Relaxed crystal structures

Cu3SbS3 (P212121), relaxed in r2SCAN+rVV10:
{"group": "P2_12_12_1", "cell": {"a": 6.438, "b": 7.904, "c": 10.269}, "sites": [["Cu", "4a", 0.0119, 0.0741, 0.0359], ["Cu", "4a", 0.0524, 0.6703, 0.096], ["Cu", "4a", 0.1274, 0.8707, 0.4152], ["Sb", "4a", 0.113, 0.7214, 0.7618], ["S", "4a", 0.1048, 0.3188, 0.9259], ["S", "4a", 0.102, 0.3346, 0.5572], ["S", "4a", 0.1271, 0.0476, 0.2442]]}

K2CuSb (Cmcm), relaxed in r2SCAN+rVV10:
{"group": "Cmcm", "cell": {"a": 10.46, "b": 7.847, "c": 6.191}, "sites": [["K", "8g", 0.1677, 0.3432, 0.25], ["Cu", "4a", 0, 0, 0], ["Sb", "4c", 0, 0.7508, 0.25]]}
